Relaxed surfaces of HfTi3B4C2 (R3m)

Miller indices refer to the conventional cell with roughly a = 3.1 Å, c = 35.2 Å. A slab's termination, or an adsorbate's site, needn't be the most stable one. Unless it was free, the lattice is the bulk crystal's, which may come from another functional.

A (1 0 -1 10) slab (20 B, 10 C, 5 Hf and 15 Ti atoms), relaxed in r2SCAN with the first 12 atoms held:
50
Lattice="3.0841 0 0 0 14.694 0 0 0 24.2591" pbc="T T F"
B 1.542 6.544 10.385
B 0 0.343 11.75
B 1.542 7.568 11.843
Ti 0 2.768 12.141
C 1.542 4.251 12.131
Ti 0 5.737 12.118
Hf 1.542 13.089 12.114
Ti 1.542 10.002 12.227
C 0 11.472 12.227
B 1.542 0.938 12.416
B 0 8.162 12.509
B 1.542 1.962 13.875
B 0 11.793 7.599
B 1.542 4.342 7.741
C 1.542 1.019 7.823
C 0 8.171 7.804
Hf 1.542 9.801 7.791
Ti 0 2.526 7.944
Ti 0 14.273 8.003
Ti 1.542 6.765 8.08
B 1.542 12.37 8.085
B 0 4.914 8.197
B 1.542 13.417 9.618
B 0 5.954 9.721
C 0 2.644 10.02
Ti 1.542 4.125 10.028
C 1.542 9.849 10.024
Hf 0 11.449 9.988
Ti 1.542 1.148 10.053
Ti 0 8.375 10.1
B 0 14.016 10.284
B 0 9.174 13.966
Hf 0 0.033 14.233
Ti 1.542 4.377 14.246
C 0 5.855 14.246
Ti 1.542 7.351 14.204
Ti 0 11.62 14.331
C 1.542 13.096 14.356
B 0 2.555 14.565
B 1.542 9.772 14.626
B 0 3.607 16.102
Ti 0 8.922 16.245
B 1.542 10.802 16.162
Ti 0 5.991 16.324
Hf 1.542 1.642 16.35
C 1.542 7.489 16.434
Ti 1.542 13.239 16.433
B 1.542 4.204 16.548
C 0 0.043 16.586
B 0 11.375 16.613

A (10-17) slab (20 B, 10 C, 5 Hf and 15 Ti atoms), relaxed in r2SCAN with the first 18 atoms held:
50
Lattice="3.0841 0 0 -1.5421 13.2472 0 0 0 26.832" pbc="T T F"
B 0 8.695 11.861
Ti 1.542 10.556 11.877
C 0 12.007 12.113
B 1.542 2.355 12.214
Hf 0 0.374 12.261
B 0 2.835 12.967
Ti 1.542 4.686 12.989
C 0 6.151 13.217
Ti 1.542 7.621 13.443
B 0 9.471 13.465
B 1.542 9.951 14.218
Ti 0 11.813 14.234
C 0 0.016 14.47
Hf 1.542 1.63 14.618
B 0 3.612 14.571
B 1.542 4.092 15.324
Ti 0 5.942 15.346
C 1.542 7.407 15.574
B 1.542 0.293 7.687
B 0 0.435 8.134
Ti 1.542 2.414 8.42
C 0 3.792 8.453
Ti 1.542 5.226 8.822
B 0 6.991 8.914
B 1.542 7.474 9.46
Ti 0 9.277 9.646
C 1.542 10.685 9.632
B 0 1.123 9.839
Hf 0 12.271 9.808
B 1.542 1.602 10.594
Ti 0 3.457 10.677
C 1.542 4.936 10.881
Ti 0 6.386 11.146
B 1.542 8.228 11.124
Ti 0 8.895 15.755
B 1.542 10.715 15.815
B 0 11.199 16.562
Ti 1.542 13.069 16.558
C 1.542 1.264 16.836
Hf 0 2.916 16.97
B 1.542 4.857 16.995
B 0 5.347 17.719
Ti 1.542 7.235 17.654
C 0 8.651 17.981
Ti 1.542 10.124 18.021
B 0 11.959 18.246
B 1.542 12.463 18.781
Ti 1.542 1.044 18.887
C 0 2.543 19.298
Hf 1.542 4.07 19.305
